Relaxed structures from a DFT study of these cases:
- MoF6 adsorbed on a full inhibitor layer of acetic acid (bound by AcOH → C2H3O2* + ½ H2; 7.4 per nm²) on bare W(110)
- the reaction [C2H3O2]* + MoF6 → F* + [C2H3O2]MoF5* at a full inhibitor layer of acetic acid (bound by AcOH → C2H3O2* + ½ H2; 7.4 per nm²) on bare W(110)
- the reaction MoF6 → MoF5* + F* at a full inhibitor layer of acetic acid (bound by AcOH → C2H3O2* + ½ H2; 7.4 per nm²) on bare W(110)
- MoF6 adsorbed on a full inhibitor layer of acetic acid (bound by AcOH → C2H3O2* + ½ H2; 7.4 per nm²), less one molecule per cell, on bare W(110)
- the reaction MoF6 → MoF5* + F* at a full inhibitor layer of acetic acid (bound by AcOH → C2H3O2* + ½ H2; 7.4 per nm²), less one molecule per cell, on bare W(110)
- the reaction [C2H3O2]* + MoF6 → F* + [C2H3O2]MoF5* at a full inhibitor layer of acetic acid (bound by AcOH → C2H3O2* + ½ H2; 7.4 per nm²), less one molecule per cell, on bare W(110)

They can include metastable forms and reference structures, such as a clean host or a free molecule. Learned potentials proposed many of the starting structures, and made any amorphous part.

A slab (C22F6H33MoO22W84), relaxed in r2SCAN+rVV10 with the first 42 atoms held:
168
Lattice="12.9382 0 0 -5.9863 11.47 0 0 0 27.5" pbc="T T F"
W 3.862 0.273 6
W 11.586 0.819 6
W 6.373 1.365 6
W 1.159 1.912 6
W 8.883 2.458 6
W 3.669 3.004 6
W -1.545 3.55 6
W 6.179 4.096 6
W 0.965 4.643 6
W 8.69 5.189 6
W 3.476 5.735 6
W -1.738 6.281 6
W 5.986 6.827 6
W 0.772 7.374 6
W 8.497 7.92 6
W 3.283 8.466 6
W -1.931 9.012 6
W 5.793 9.558 6
W 0.579 10.104 6
W -4.635 10.651 6
W 3.09 11.197 6
W 0 0 8.235
W 7.724 0.546 8.235
W 2.51 1.092 8.235
W 10.235 1.639 8.235
W 5.021 2.185 8.235
W -0.193 2.731 8.235
W 7.531 3.277 8.235
W 2.317 3.823 8.235
W 10.042 4.37 8.235
W 4.828 4.916 8.235
W -0.386 5.462 8.235
W 7.338 6.008 8.235
W 2.124 6.554 8.235
W -3.09 7.101 8.235
W 4.635 7.647 8.235
W -0.579 8.193 8.235
W 7.145 8.739 8.235
W 1.931 9.285 8.235
W -3.283 9.832 8.235
W 4.441 10.378 8.235
W -0.772 10.924 8.235
W -1.928 9.011 10.446
W 3.855 0.275 10.462
W 11.586 0.813 10.458
W 6.37 1.366 10.48
W 1.158 1.918 10.459
W 8.881 2.455 10.458
W 3.673 3.014 10.47
W -1.554 3.552 10.45
W 6.171 4.092 10.476
W 0.974 4.64 10.463
W 8.68 5.191 10.458
W 3.482 5.731 10.47
W -1.728 6.285 10.454
W 5.976 6.823 10.475
W 0.778 7.37 10.478
W 8.5 7.919 10.454
W 3.283 8.463 10.466
W 5.796 9.563 10.473
W 0.579 10.106 10.457
W -4.629 10.652 10.457
W 3.089 11.195 10.452
W -0.213 2.736 12.634
W 10.038 4.367 12.641
W -0.76 10.889 12.646
W -0.014 0.025 12.662
W 7.723 0.524 12.683
W 2.527 1.078 12.669
W 10.193 1.658 12.665
W 5.024 2.179 12.694
W 7.512 3.267 12.675
W 2.292 3.831 12.693
W -0.396 5.473 12.657
W 7.362 5.98 12.662
W 2.142 6.545 12.687
W -3.09 7.121 12.651
W 4.668 7.655 12.676
W -0.58 8.185 12.682
W 7.155 8.765 12.655
W 1.971 9.262 12.658
W -3.293 9.825 12.676
W 4.441 10.404 12.681
W 4.811 4.927 12.793
O 12.71 0.012 14.716
O 7.484 0.247 14.741
O 2.526 0.816 14.735
O 10.157 1.946 14.725
O -0.11 2.847 14.694
O 7.333 3.109 14.731
O 1.964 3.628 14.733
O 9.978 4.158 14.699
O 4.799 4.985 14.738
O -0.423 5.683 14.716
O 7.666 6.075 14.694
O -3.252 6.981 14.695
O -0.618 7.899 14.748
O 6.967 8.685 14.707
O 2.048 9.031 14.709
O -3.274 10.067 14.725
O 4.654 10.675 14.735
O -0.567 10.897 14.688
O 5.285 2.249 14.766
O 2.253 6.823 14.767
O 4.913 7.847 14.75
C 10.011 3.053 15.324
C 0.921 3.223 15.326
C 8.672 6.524 15.312
C -0.576 6.778 15.338
C 2.265 7.956 15.346
C 5.936 8.303 15.349
C -3.34 11.174 15.337
C 0.502 11.175 15.316
C 5.644 11.206 15.328
C 6.335 2.643 15.365
C 4.857 5.082 16.05
H 2.787 5.073 16.443
H 3.542 3.502 16.539
O 5.816 5.542 16.639
C 11.533 0.093 16.768
H 11.684 1.168 16.844
C 9.855 3.089 16.805
C 0.877 3.158 16.818
C 3.676 4.552 16.791
C 8.704 6.552 16.8
C -0.684 6.709 16.824
C 2.55 8.054 16.805
C 5.94 8.437 16.83
H 0.311 9.746 16.829
C 0.557 10.805 16.753
C -3.285 11.173 16.827
C 6.431 2.543 16.85
H 3.006 9.017 17.021
H 7.241 1.865 17.118
H -0.101 2.827 17.148
H 9.025 3.748 17.052
H -1.378 5.915 17.093
H 9.517 5.917 17.148
H 3.205 7.248 17.126
H 8.932 7.569 17.125
H 3.273 0.561 17.181
H 9.675 2.103 17.221
H 1.632 2.458 17.178
H 7.763 6.212 17.215
H 0.285 6.437 17.247
H -1.011 7.657 17.246
H 6.873 8.887 17.161
H 5.103 9.046 17.16
H -2.844 10.247 17.191
H 1.532 10.998 17.182
H -4.301 11.261 17.221
H 4.578 11.303 17.183
H 5.498 2.184 17.276
H 6.665 3.522 17.267
H 10.754 3.516 17.258
H 1.099 4.129 17.257
H 5.821 7.457 17.286
H 6.334 11.083 17.347
H -0.203 11.345 17.319
H 1.633 8.011 17.393
H 3.827 4.684 17.861
F 8.81 0.54 18.624
F 4.154 9.804 19.128
F 1.565 9.839 19.444
Mo 2.972 10.868 20.139
F 10.395 0.425 20.706
F 7.744 0.473 21.031
F 3.137 9.73 21.584

A slab (C22F6H33MoO22W84), relaxed in r2SCAN+rVV10 with the first 42 atoms held:
168
Lattice="12.9382 0 0 -5.9863 11.47 0 0 0 27.5" pbc="T T F"
W 3.862 0.273 6
W 11.586 0.819 6
W 6.373 1.365 6
W 1.159 1.912 6
W 8.883 2.458 6
W 3.669 3.004 6
W -1.545 3.55 6
W 6.179 4.096 6
W 0.965 4.643 6
W 8.69 5.189 6
W 3.476 5.735 6
W -1.738 6.281 6
W 5.986 6.827 6
W 0.772 7.374 6
W 8.497 7.92 6
W 3.283 8.466 6
W -1.931 9.012 6
W 5.793 9.558 6
W 0.579 10.104 6
W -4.635 10.651 6
W 3.09 11.197 6
W 0 0 8.235
W 7.724 0.546 8.235
W 2.51 1.092 8.235
W 10.235 1.639 8.235
W 5.021 2.185 8.235
W -0.193 2.731 8.235
W 7.531 3.277 8.235
W 2.317 3.823 8.235
W 10.042 4.37 8.235
W 4.828 4.916 8.235
W -0.386 5.462 8.235
W 7.338 6.008 8.235
W 2.124 6.554 8.235
W -3.09 7.101 8.235
W 4.635 7.647 8.235
W -0.579 8.193 8.235
W 7.145 8.739 8.235
W 1.931 9.285 8.235
W -3.283 9.832 8.235
W 4.441 10.378 8.235
W -0.772 10.924 8.235
W -1.553 3.552 10.449
W -1.928 9.011 10.446
W 3.856 0.275 10.463
W 11.586 0.813 10.457
W 6.37 1.365 10.482
W 1.159 1.918 10.459
W 8.881 2.455 10.459
W 3.674 3.014 10.47
W 6.172 4.091 10.476
W 0.974 4.64 10.463
W 8.68 5.192 10.456
W 3.482 5.731 10.468
W -1.728 6.285 10.453
W 5.976 6.823 10.475
W 0.777 7.371 10.477
W 8.5 7.92 10.454
W 3.282 8.463 10.466
W 5.796 9.563 10.473
W 0.578 10.106 10.458
W -4.628 10.652 10.458
W 3.089 11.195 10.453
W -0.211 2.736 12.634
W 10.038 4.369 12.637
W 12.924 0.025 12.663
W 7.726 0.522 12.686
W 2.528 1.079 12.669
W 10.194 1.66 12.666
W 5.026 2.179 12.696
W 7.514 3.268 12.674
W 2.294 3.83 12.692
W -0.397 5.473 12.656
W 7.362 5.979 12.66
W 2.142 6.543 12.684
W -3.093 7.12 12.651
W 4.666 7.656 12.676
W -0.582 8.185 12.682
W 7.154 8.764 12.657
W 1.97 9.26 12.661
W -3.292 9.826 12.678
W 4.44 10.405 12.68
W -0.758 10.889 12.651
W 4.811 4.928 12.792
O 12.71 0.013 14.717
O 7.49 0.241 14.749
O 2.521 0.819 14.734
O 10.162 1.958 14.726
O -0.107 2.847 14.695
O 7.339 3.113 14.729
O 1.966 3.631 14.73
O 9.982 4.17 14.691
O 4.804 4.987 14.735
O -0.426 5.681 14.715
O 7.662 6.072 14.693
O -3.257 6.983 14.696
O -0.623 7.897 14.748
O 4.906 7.852 14.75
O 6.962 8.685 14.709
O 2.042 9.017 14.712
O -3.277 10.071 14.728
O 4.653 10.681 14.733
O -0.562 10.897 14.694
O 5.293 2.248 14.769
O 2.25 6.809 14.763
C 10.024 3.069 15.322
C 0.926 3.223 15.325
C 8.665 6.528 15.312
C -0.585 6.775 15.337
C 2.257 7.939 15.345
C -3.35 11.178 15.338
C 0.508 11.169 15.322
C 5.642 11.213 15.327
C 6.344 2.647 15.365
C 5.928 8.31 15.35
C 4.862 5.07 16.048
H 3.583 3.437 16.469
H 2.81 5 16.502
O 5.794 5.58 16.64
C 11.522 0.108 16.764
H 11.674 1.182 16.836
C 6.449 2.55 16.85
C 9.894 3.119 16.803
C 0.884 3.166 16.818
C 3.714 4.469 16.787
C 8.687 6.572 16.8
C -0.707 6.704 16.822
C 2.533 8.029 16.806
C 5.924 8.46 16.83
H 0.267 9.744 16.831
C 0.556 10.792 16.76
C -3.31 11.184 16.829
H 3.022 8.973 17.026
H 7.261 1.871 17.112
H 9.086 3.801 17.061
H -1.384 5.893 17.083
H 3.152 7.198 17.136
H 8.868 7.602 17.112
H 5.09 9.081 17.146
H 3.325 0.519 17.177
H 9.697 2.142 17.23
H 1.71 2.565 17.194
H -0.054 2.738 17.151
H 10.813 3.525 17.235
H 0.992 4.165 17.24
H 9.524 5.978 17.162
H 7.757 6.201 17.212
H -1.064 7.644 17.238
H 6.857 8.906 17.161
H -2.961 10.227 17.208
H 1.539 10.952 17.189
H 4.56 11.325 17.166
H -4.315 11.382 17.211
H 5.52 2.195 17.286
H 6.691 3.528 17.263
H 0.263 6.457 17.257
H 5.792 7.487 17.296
H -0.181 11.361 17.327
H 1.606 8.023 17.381
H 6.313 11.099 17.357
H 3.894 4.538 17.858
F 8.757 0.701 18.531
F 3.928 9.851 19.006
F 1.53 10.334 19.912
F 10.824 0.566 20.115
Mo 3.177 11.188 20.107
F 8.403 1.072 21.116
F 3.585 10.209 21.619

A slab (C22F6H33MoO22W84, net moment 0.8 μB), relaxed in r2SCAN+rVV10 with the first 42 atoms held:
168
Lattice="12.9382 0 0 -5.9863 11.47 0 0 0 27.5" pbc="T T F"
W 3.862 0.273 6
W 11.586 0.819 6
W 6.373 1.365 6
W 1.159 1.912 6
W 8.883 2.458 6
W 3.669 3.004 6
W -1.545 3.55 6
W 6.179 4.096 6
W 0.965 4.643 6
W 8.69 5.189 6
W 3.476 5.735 6
W -1.738 6.281 6
W 5.986 6.827 6
W 0.772 7.374 6
W 8.497 7.92 6
W 3.283 8.466 6
W -1.931 9.012 6
W 5.793 9.558 6
W 0.579 10.104 6
W -4.635 10.651 6
W 3.09 11.197 6
W 0 0 8.235
W 7.724 0.546 8.235
W 2.51 1.092 8.235
W 10.235 1.639 8.235
W 5.021 2.185 8.235
W -0.193 2.731 8.235
W 7.531 3.277 8.235
W 2.317 3.823 8.235
W 10.042 4.37 8.235
W 4.828 4.916 8.235
W -0.386 5.462 8.235
W 7.338 6.008 8.235
W 2.124 6.554 8.235
W -3.09 7.101 8.235
W 4.635 7.647 8.235
W -0.579 8.193 8.235
W 7.145 8.739 8.235
W 1.931 9.285 8.235
W -3.283 9.832 8.235
W 4.441 10.378 8.235
W -0.772 10.924 8.235
W -1.929 9.011 10.445
W 3.855 0.275 10.462
W 11.586 0.813 10.457
W 6.37 1.366 10.481
W 1.159 1.918 10.459
W 8.881 2.455 10.459
W 3.673 3.015 10.47
W -1.553 3.552 10.45
W 6.172 4.091 10.476
W 0.974 4.64 10.464
W 8.68 5.191 10.457
W 3.481 5.732 10.469
W -1.728 6.285 10.454
W 5.976 6.822 10.475
W 0.777 7.37 10.478
W 8.5 7.919 10.454
W 3.282 8.463 10.466
W 5.796 9.563 10.473
W 0.578 10.107 10.457
W -4.629 10.652 10.458
W 3.089 11.195 10.452
W -0.211 2.736 12.634
W 10.039 4.367 12.642
W -0.761 10.889 12.646
W -0.014 0.025 12.664
W 7.724 0.523 12.683
W 2.528 1.079 12.669
W 10.194 1.658 12.665
W 5.024 2.18 12.695
W 7.513 3.268 12.675
W 2.293 3.831 12.693
W -0.397 5.473 12.659
W 7.362 5.979 12.661
W 2.142 6.546 12.687
W -3.091 7.12 12.651
W 4.667 7.655 12.677
W -0.581 8.185 12.682
W 7.155 8.764 12.656
W 1.97 9.262 12.659
W -3.293 9.825 12.677
W 4.441 10.404 12.681
W 4.811 4.928 12.794
O 12.71 0.011 14.714
O 7.482 0.246 14.737
O 2.525 0.815 14.734
O 10.16 1.947 14.722
O -0.108 2.849 14.693
O 7.335 3.109 14.73
O 1.966 3.629 14.732
O 9.979 4.158 14.697
O 4.797 4.985 14.734
O -0.423 5.685 14.716
O 7.666 6.074 14.692
O -3.252 6.98 14.694
O 4.913 7.846 14.748
O -0.619 7.9 14.746
O 6.967 8.684 14.706
O 2.045 9.03 14.706
O -3.275 10.068 14.724
O 4.655 10.676 14.733
O -0.57 10.9 14.684
O 5.288 2.249 14.766
O 2.253 6.823 14.764
C 10.013 3.054 15.324
C 0.923 3.225 15.326
C 8.671 6.524 15.312
C -0.577 6.78 15.339
C 2.265 7.955 15.346
C 5.936 8.302 15.349
C -3.341 11.174 15.337
C 0.499 11.176 15.315
C 5.644 11.208 15.328
C 6.339 2.643 15.366
C 4.859 5.079 16.048
H 3.55 3.492 16.53
H 2.794 5.063 16.457
O 5.816 5.547 16.631
C 11.533 0.097 16.767
H 11.698 1.17 16.841
C 9.861 3.09 16.805
C 0.878 3.163 16.818
C 3.685 4.539 16.793
C 8.703 6.555 16.799
C -0.684 6.713 16.824
C 2.548 8.056 16.804
C 5.938 8.44 16.828
H 0.312 9.75 16.828
C 0.552 10.81 16.75
C -3.29 11.173 16.827
C 6.438 2.542 16.85
H 3.011 9.014 17.02
H 7.248 1.863 17.12
H -0.098 2.825 17.148
H 9.034 3.752 17.052
H -1.377 5.919 17.094
H 9.516 5.921 17.148
H 3.194 7.244 17.129
H 8.931 7.572 17.122
H 3.271 0.558 17.181
H 9.678 2.106 17.226
H 1.639 2.471 17.181
H 7.763 6.215 17.216
H 0.285 6.442 17.248
H -1.011 7.661 17.245
H 6.874 8.881 17.16
H 5.107 9.057 17.157
H -2.855 10.246 17.193
H 1.523 11.012 17.185
H -4.307 11.268 17.219
H 4.574 11.322 17.18
H 5.506 2.185 17.279
H 6.675 3.52 17.266
H 10.762 3.517 17.254
H 1.091 4.137 17.254
H 5.807 7.463 17.288
H 6.326 11.079 17.349
H -0.215 11.344 17.312
H 1.63 8.026 17.392
H 3.844 4.661 17.862
F 8.813 0.554 18.529
F 4.141 9.774 19.059
F 1.549 9.838 19.392
Mo 2.971 10.867 20.07
F 10.448 0.377 20.571
F 7.698 0.439 20.937
F 3.155 9.744 21.545

A slab (C22F6H33MoO22W84), relaxed in r2SCAN+rVV10 with the first 42 atoms held:
168
Lattice="12.9382 0 0 -5.9863 11.47 0 0 0 27.5" pbc="T T F"
W 3.862 0.273 6
W 11.586 0.819 6
W 6.373 1.365 6
W 1.159 1.912 6
W 8.883 2.458 6
W 3.669 3.004 6
W -1.545 3.55 6
W 6.179 4.096 6
W 0.965 4.643 6
W 8.69 5.189 6
W 3.476 5.735 6
W -1.738 6.281 6
W 5.986 6.827 6
W 0.772 7.374 6
W 8.497 7.92 6
W 3.283 8.466 6
W -1.931 9.012 6
W 5.793 9.558 6
W 0.579 10.104 6
W -4.635 10.651 6
W 3.09 11.197 6
W 0 0 8.235
W 7.724 0.546 8.235
W 2.51 1.092 8.235
W 10.235 1.639 8.235
W 5.021 2.185 8.235
W -0.193 2.731 8.235
W 7.531 3.277 8.235
W 2.317 3.823 8.235
W 10.042 4.37 8.235
W 4.828 4.916 8.235
W -0.386 5.462 8.235
W 7.338 6.008 8.235
W 2.124 6.554 8.235
W -3.09 7.101 8.235
W 4.635 7.647 8.235
W -0.579 8.193 8.235
W 7.145 8.739 8.235
W 1.931 9.285 8.235
W -3.283 9.832 8.235
W 4.441 10.378 8.235
W -0.772 10.924 8.235
W 3.852 0.275 10.45
W -1.927 9.003 10.441
W -4.633 10.651 10.449
W 3.089 11.198 10.446
W 11.589 0.817 10.457
W 6.373 1.366 10.47
W 1.154 1.923 10.461
W 8.882 2.459 10.46
W 3.669 3.018 10.46
W -1.549 3.563 10.47
W 6.176 4.093 10.474
W 0.962 4.648 10.482
W 8.686 5.189 10.469
W 3.481 5.732 10.463
W -1.718 6.284 10.476
W 5.978 6.821 10.471
W 0.774 7.363 10.479
W 8.502 7.913 10.451
W 3.281 8.463 10.463
W 5.795 9.562 10.467
W 0.577 10.101 10.459
W 10.207 1.65 12.644
W 7.157 8.759 12.643
W 1.978 9.273 12.647
W -3.295 9.814 12.647
W -0.767 10.918 12.621
W 12.923 0.016 12.658
W 7.726 0.533 12.675
W 2.526 1.056 12.654
W 5.004 2.186 12.658
W -0.184 2.733 12.653
W 7.488 3.268 12.685
W 2.317 3.831 12.675
W 10.031 4.36 12.667
W 7.361 5.98 12.669
W 2.132 6.539 12.68
W -3.082 7.112 12.663
W 4.669 7.657 12.666
W -0.6 8.213 12.742
W 4.439 10.398 12.67
W 4.812 4.943 12.784
W -0.395 5.487 12.777
F -0.588 8.324 14.624
O 7.487 0.272 14.737
O 2.539 0.745 14.718
O 10.134 1.871 14.698
O 5.158 2.263 14.714
O 0.073 2.707 14.716
O 2.137 3.512 14.707
O 9.816 4.064 14.741
O 4.75 5.006 14.735
O 7.664 6.101 14.692
O 2.233 6.827 14.716
O -3.236 6.97 14.698
O 4.928 7.853 14.742
O 6.979 8.697 14.696
O 2.059 9.036 14.706
O -3.265 10.003 14.684
O 4.637 10.656 14.727
O -0.585 10.979 14.662
O 6.711 11.456 14.723
O 7.211 3.106 14.757
O -0.405 5.669 14.841
C 9.805 2.932 15.312
C 1.16 2.982 15.312
C 8.672 6.55 15.315
C 2.25 7.945 15.32
C 5.947 8.322 15.335
C -3.323 11.098 15.314
C 0.484 11.222 15.299
C 5.624 11.19 15.319
C 6.178 2.669 15.352
C 4.783 5.211 16.037
C -0.627 5.746 16.084
H -1.03 3.663 16.211
H 2.652 5.197 16.304
O 5.784 5.586 16.618
C 9.361 2.784 16.729
C 0.52 10.816 16.725
C 11.484 0.108 16.754
H 11.544 1.194 16.794
H 8.777 1.87 16.792
C 6.142 2.597 16.845
C 1.302 2.651 16.761
H 3.514 3.77 16.843
C -1.105 4.548 16.822
C 3.551 4.856 16.805
C 8.677 6.636 16.795
O -0.473 6.817 16.769
C 2.57 7.948 16.768
C 5.949 8.483 16.818
H 0.364 9.738 16.75
C -3.248 11.046 16.8
H 2.251 2.145 16.902
H 3.559 7.514 16.887
H 8.772 3.644 17.037
H 0.491 2.007 17.086
H -2.14 4.728 17.085
H 8.766 7.686 17.078
H 5.069 9.041 17.128
H 6.852 8.998 17.132
H -2.848 10.09 17.119
H 3.359 0.387 17.178
H 6.827 1.83 17.197
H 5.139 2.339 17.176
H 7.783 6.194 17.218
H 9.569 6.162 17.194
H 2.548 8.951 17.178
H 1.468 11.06 17.197
H -4.25 11.177 17.217
H 4.544 11.257 17.165
H 6.445 3.546 17.279
H 1.878 7.313 17.311
H 5.903 7.503 17.289
H 6.32 11.179 17.346
H -0.309 11.255 17.28
H 10.207 2.679 17.407
H 1.314 3.553 17.371
H -0.57 4.441 17.763
H 3.627 5.248 17.817
F -2.01 8.522 18.287
F 0.564 8.642 18.693
Mo -0.711 7.271 18.784
F -2.065 5.979 18.98
F 0.626 5.98 19.064
F -0.872 7.598 20.606

A slab (C22F6H33MoO22W84, net moment 1.2 μB), relaxed in r2SCAN+rVV10 with the first 42 atoms held:
168
Lattice="12.9382 0 0 -5.9863 11.47 0 0 0 27.5" pbc="T T F"
W 3.862 0.273 6
W 11.586 0.819 6
W 6.373 1.365 6
W 1.159 1.912 6
W 8.883 2.458 6
W 3.669 3.004 6
W -1.545 3.55 6
W 6.179 4.096 6
W 0.965 4.643 6
W 8.69 5.189 6
W 3.476 5.735 6
W -1.738 6.281 6
W 5.986 6.827 6
W 0.772 7.374 6
W 8.497 7.92 6
W 3.283 8.466 6
W -1.931 9.012 6
W 5.793 9.558 6
W 0.579 10.104 6
W -4.635 10.651 6
W 3.09 11.197 6
W 0 0 8.235
W 7.724 0.546 8.235
W 2.51 1.092 8.235
W 10.235 1.639 8.235
W 5.021 2.185 8.235
W -0.193 2.731 8.235
W 7.531 3.277 8.235
W 2.317 3.823 8.235
W 10.042 4.37 8.235
W 4.828 4.916 8.235
W -0.386 5.462 8.235
W 7.338 6.008 8.235
W 2.124 6.554 8.235
W -3.09 7.101 8.235
W 4.635 7.647 8.235
W -0.579 8.193 8.235
W 7.145 8.739 8.235
W 1.931 9.285 8.235
W -3.283 9.832 8.235
W 4.441 10.378 8.235
W -0.772 10.924 8.235
W 3.851 0.275 10.45
W -1.928 9.004 10.44
W -4.633 10.651 10.449
W 3.089 11.198 10.445
W 11.589 0.816 10.457
W 6.373 1.366 10.471
W 1.155 1.922 10.461
W 8.882 2.458 10.46
W 3.669 3.018 10.46
W -1.548 3.563 10.469
W 6.177 4.093 10.474
W 0.962 4.648 10.482
W 8.687 5.189 10.468
W 3.482 5.731 10.462
W -1.718 6.284 10.474
W 5.978 6.821 10.471
W 0.774 7.362 10.478
W 8.501 7.913 10.451
W 3.281 8.463 10.463
W 5.795 9.562 10.467
W 0.576 10.101 10.459
W 10.206 1.649 12.645
W 7.157 8.759 12.643
W 1.977 9.273 12.649
W -3.296 9.815 12.648
W -0.768 10.919 12.622
W 12.923 0.017 12.659
W 7.726 0.532 12.677
W 2.526 1.056 12.656
W 5.005 2.185 12.659
W -0.184 2.734 12.652
W 7.491 3.268 12.684
W 2.317 3.83 12.676
W 10.034 4.362 12.665
W 7.362 5.979 12.67
W 2.133 6.538 12.679
W -3.083 7.111 12.662
W 4.668 7.657 12.666
W -0.605 8.212 12.738
W 4.438 10.398 12.669
W 4.812 4.942 12.784
W -0.393 5.487 12.784
F -0.603 8.328 14.615
O 7.485 0.267 14.737
O 2.536 0.747 14.719
O 10.134 1.875 14.697
O 5.163 2.264 14.714
O 0.065 2.709 14.714
O 2.129 3.513 14.707
O 9.818 4.067 14.734
O 4.754 5.007 14.732
O 7.668 6.1 14.691
O 2.241 6.825 14.713
O -3.234 6.971 14.695
O 4.928 7.856 14.739
O 6.98 8.697 14.694
O 2.053 9.032 14.703
O -3.267 10.005 14.684
O 4.635 10.657 14.725
O -0.586 10.978 14.661
O 6.708 11.457 14.723
O 7.216 3.104 14.754
O -0.381 5.652 14.82
C 9.81 2.938 15.31
C 1.149 2.988 15.313
C 8.675 6.552 15.315
C 2.255 7.942 15.32
C 5.946 8.325 15.334
C -3.329 11.1 15.315
C 0.484 11.216 15.301
C 5.62 11.192 15.319
C 6.184 2.668 15.351
C 4.786 5.21 16.036
C -0.585 5.769 16.076
H -1.044 3.697 16.217
H 2.659 5.202 16.31
O 5.784 5.596 16.613
C 9.376 2.802 16.732
O -0.362 6.83 16.725
C 0.519 10.811 16.726
C 11.477 0.112 16.753
H 11.535 1.198 16.791
H 8.8 1.883 16.811
C 6.151 2.597 16.844
C 1.283 2.67 16.765
H 3.512 3.759 16.813
C -1.111 4.591 16.815
C 3.557 4.844 16.801
C 8.674 6.652 16.793
C 2.585 7.951 16.764
C 5.947 8.492 16.815
H 0.366 9.732 16.761
C -3.265 11.05 16.801
H 2.226 2.156 16.917
H 3.572 7.512 16.879
H 8.783 3.661 17.033
H -2.149 4.8 17.047
H 0.464 2.039 17.094
H 8.691 7.711 17.058
H 5.061 9.04 17.124
H 6.844 9.018 17.127
H -2.89 10.085 17.128
H 3.362 0.377 17.179
H 6.836 1.828 17.193
H 5.15 2.341 17.178
H 7.805 6.167 17.22
H 9.594 6.249 17.208
H 2.569 8.956 17.17
H 1.466 11.058 17.199
H -4.265 11.212 17.211
H 4.537 11.261 17.162
H 6.458 3.545 17.277
H 1.889 7.329 17.315
H 5.914 7.513 17.291
H -0.31 11.249 17.281
H 6.312 11.186 17.347
H 10.227 2.715 17.406
H 1.3 3.578 17.367
H -0.607 4.482 17.771
H 3.638 5.215 17.82
F -1.962 8.498 18.193
F 0.606 8.653 18.71
Mo -0.696 7.278 18.813
F -2.097 6.001 18.994
F 0.622 5.981 19.081
F -0.882 7.654 20.629
